Relaxed surfaces of Fe3Cu3Zn2 (P4/mmm)

Miller indices refer to the conventional cell with roughly a = 2.9 Å, c = 11.7 Å. A slab's termination, or an adsorbate's site, needn't be the most stable one. Unless it was free, the lattice is the bulk crystal's, which may come from another functional.

A (001) slab (3 Cu, 3 Fe and 2 Zn atoms, net moment 8.4 μB), relaxed in r2SCAN with the first 4 atoms held:
8
Lattice="2.9152 0 0 0 2.9152 0 0 0 24.08" pbc="T T F"
Cu 0 0 9.98
Fe 1.458 1.458 11.42
Fe 0 0 12.776
Fe 1.458 1.458 14.132
Cu 0 0 7.146
Zn 1.458 1.458 8.504
Cu 0 0 15.617
Zn 1.458 1.458 16.969

A (103) slab (30 Cu, 30 Fe and 20 Zn atoms, net moment 86.3 μB), relaxed in r2SCAN with the first 30 atoms held:
80
Lattice="2.9152 0 0 0 28.7556 0 0 0 25.7094" pbc="T T F"
Zn 1.458 2.474 10.802
Zn 1.458 16.852 10.802
Cu 0 0.446 11.085
Cu 0 14.824 11.085
Fe 1.458 12.794 11.365
Fe 1.458 27.172 11.365
Fe 0 10.831 11.698
Fe 0 25.209 11.698
Fe 1.458 8.869 12.03
Fe 1.458 23.246 12.03
Cu 0 6.839 12.311
Cu 0 21.216 12.311
Zn 1.458 4.811 12.593
Zn 1.458 19.189 12.593
Cu 0 2.756 12.855
Cu 0 17.134 12.855
Zn 1.458 0.701 13.116
Zn 1.458 15.079 13.116
Cu 0 13.051 13.399
Cu 0 27.428 13.399
Fe 1.458 11.021 13.679
Fe 1.458 25.398 13.679
Fe 0 9.058 14.012
Fe 0 23.436 14.012
Fe 1.458 7.095 14.344
Fe 1.458 21.473 14.344
Cu 0 5.065 14.625
Cu 0 19.443 14.625
Zn 1.458 3.038 14.907
Zn 1.458 17.415 14.907
Fe 0 28.726 7.237
Fe 1.458 26.736 7.469
Fe 1.458 12.439 7.554
Cu 0 10.332 7.761
Cu 0 24.645 7.751
Zn 1.458 8.293 7.898
Zn 1.458 22.618 7.916
Cu 0 6.283 8.295
Cu 0 20.603 8.305
Zn 1.458 4.253 8.382
Zn 1.458 18.571 8.386
Cu 0 2.242 8.717
Cu 0 16.579 8.801
Fe 1.458 14.52 8.968
Fe 1.458 0.228 9.068
Fe 0 12.596 9.409
Fe 0 26.978 9.397
Fe 1.458 10.605 9.724
Fe 1.458 24.997 9.703
Cu 0 8.582 9.998
Cu 0 22.969 10.004
Zn 1.458 6.568 10.306
Zn 1.458 20.952 10.305
Cu 0 4.506 10.508
Cu 0 18.894 10.514
Cu 0 1.005 15.202
Cu 0 15.373 15.195
Zn 1.458 13.315 15.404
Zn 1.458 27.699 15.404
Cu 0 11.298 15.705
Cu 0 25.686 15.712
Fe 1.458 9.27 16.006
Fe 1.458 23.663 15.986
Fe 0 7.289 16.313
Fe 0 21.671 16.301
Fe 1.458 5.283 16.642
Fe 1.458 19.747 16.741
Cu 0 17.688 16.908
Cu 0 3.269 16.992
Zn 1.458 1.258 17.328
Zn 1.458 15.697 17.323
Cu 0 13.664 17.404
Cu 0 27.985 17.415
Zn 1.458 11.649 17.794
Zn 1.458 25.974 17.811
Cu 0 23.935 17.949
Cu 0 9.622 17.958
Fe 1.458 7.531 18.24
Fe 1.458 21.828 18.155
Fe 0 5.541 18.472

A (110) slab (18 Cu, 18 Fe and 12 Zn atoms, net moment 50.9 μB), relaxed in r2SCAN:
48
Lattice="4.1227 0 0 0 11.412 0 0 0 24.4468" pbc="T T F"
Zn 2.061 4.268 6.934
Zn 2.061 7.144 6.934
Fe 0 0 7.146
Fe 2.061 1.357 7.092
Cu 0 2.857 7.132
Cu 0 5.706 7.146
Cu 0 8.555 7.132
Fe 2.061 10.055 7.092
Fe 2.061 0 9.111
Fe 0 1.383 9.097
Cu 2.061 2.835 9.104
Cu 2.061 5.706 9.103
Cu 2.061 8.577 9.104
Fe 0 10.029 9.097
Zn 0 4.266 9.189
Zn 0 7.146 9.189
Fe 0 0 11.177
Fe 2.061 1.356 11.185
Cu 0 2.78 11.197
Zn 2.061 4.223 11.176
Zn 2.061 7.19 11.176
Cu 0 8.632 11.197
Fe 2.061 10.056 11.185
Cu 0 5.706 11.256
Cu 2.061 2.78 13.25
Cu 2.061 5.706 13.191
Cu 2.061 8.632 13.25
Fe 2.061 0 13.27
Fe 0 1.356 13.262
Zn 0 4.223 13.271
Zn 0 7.19 13.271
Fe 0 10.056 13.262
Fe 0 0 15.336
Cu 0 2.835 15.342
Zn 2.061 4.266 15.258
Cu 0 5.706 15.343
Zn 2.061 7.146 15.258
Cu 0 8.577 15.342
Fe 2.061 1.383 15.35
Fe 2.061 10.029 15.35
Fe 2.061 0 17.301
Cu 2.061 2.857 17.315
Cu 2.061 5.706 17.301
Cu 2.061 8.555 17.315
Fe 0 1.357 17.355
Fe 0 10.055 17.355
Zn 0 4.268 17.513
Zn 0 7.144 17.513

A (104) slab (18 Cu, 18 Fe and 12 Zn atoms, net moment 51.6 μB), relaxed in r2SCAN:
48
Lattice="2.9152 0 0 0 16.3159 0 0 0 24.4364" pbc="T T F"
Zn 1.458 3.928 6.973
Fe 1.458 16.151 7.044
Cu 0 1.897 7.138
Zn 1.458 8.007 7.08
Cu 0 5.955 7.175
Cu 0 10.039 7.202
Fe 1.458 12.151 7.193
Fe 0 14.165 7.187
Cu 0 3.967 9.123
Fe 1.458 14.122 9.097
Cu 0 16.177 9.098
Zn 1.458 1.905 9.16
Zn 1.458 6.041 9.203
Cu 0 8.083 9.198
Fe 1.458 10.137 9.184
Fe 0 12.117 9.16
Zn 1.458 16.13 11.149
Cu 0 1.891 11.22
Zn 1.458 3.972 11.219
Cu 0 6.02 11.229
Fe 1.458 8.078 11.239
Fe 0 10.056 11.196
Fe 1.458 12.032 11.169
Cu 0 14.081 11.154
Fe 0 7.992 13.241
Fe 1.458 9.969 13.198
Cu 0 12.027 13.208
Zn 1.458 14.075 13.218
Cu 0 16.157 13.216
Zn 1.458 1.918 13.287
Cu 0 3.967 13.283
Fe 1.458 6.016 13.268
Cu 0 9.965 15.239
Zn 1.458 12.006 15.233
Cu 0 1.87 15.338
Fe 1.458 3.925 15.34
Fe 0 5.931 15.277
Fe 1.458 7.911 15.253
Cu 0 14.081 15.313
Zn 1.458 16.143 15.277
Fe 0 3.882 17.25
Fe 1.458 5.897 17.243
Cu 0 8.009 17.234
Cu 0 12.093 17.261
Cu 0 16.151 17.298
Fe 1.458 1.897 17.392
Zn 1.458 10.041 17.357
Zn 1.458 14.119 17.463

A (001) slab (12 Cu, 12 Fe and 8 Zn atoms, net moment 33.2 μB), relaxed in r2SCAN:
32
Lattice="2.9152 0 0 0 11.6608 0 0 0 25.552" pbc="T T F"
Cu 0 8.882 7.254
Cu 0 11.524 7.254
Zn 1.458 1.536 8.392
Zn 1.458 7.209 8.392
Zn 1.458 4.373 8.636
Zn 1.458 10.203 8.684
Cu 0 2.861 9.932
Cu 0 5.885 9.932
Cu 0 0.098 9.999
Cu 0 8.648 9.999
Fe 1.458 1.481 11.441
Fe 1.458 4.373 11.416
Fe 1.458 7.265 11.441
Fe 1.458 10.203 11.384
Fe 0 2.93 12.78
Fe 0 5.816 12.78
Fe 0 8.76 12.772
Fe 0 11.646 12.772
Fe 1.458 1.434 14.111
Fe 1.458 7.311 14.111
Fe 1.458 10.203 14.136
Fe 1.458 4.373 14.168
Cu 0 0.054 15.62
Cu 0 2.818 15.553
Cu 0 5.928 15.553
Cu 0 8.691 15.62
Zn 1.458 4.373 16.868
Zn 1.458 10.203 16.916
Zn 1.458 1.379 17.16
Zn 1.458 7.367 17.16
Cu 0 3.052 18.298
Cu 0 5.694 18.298
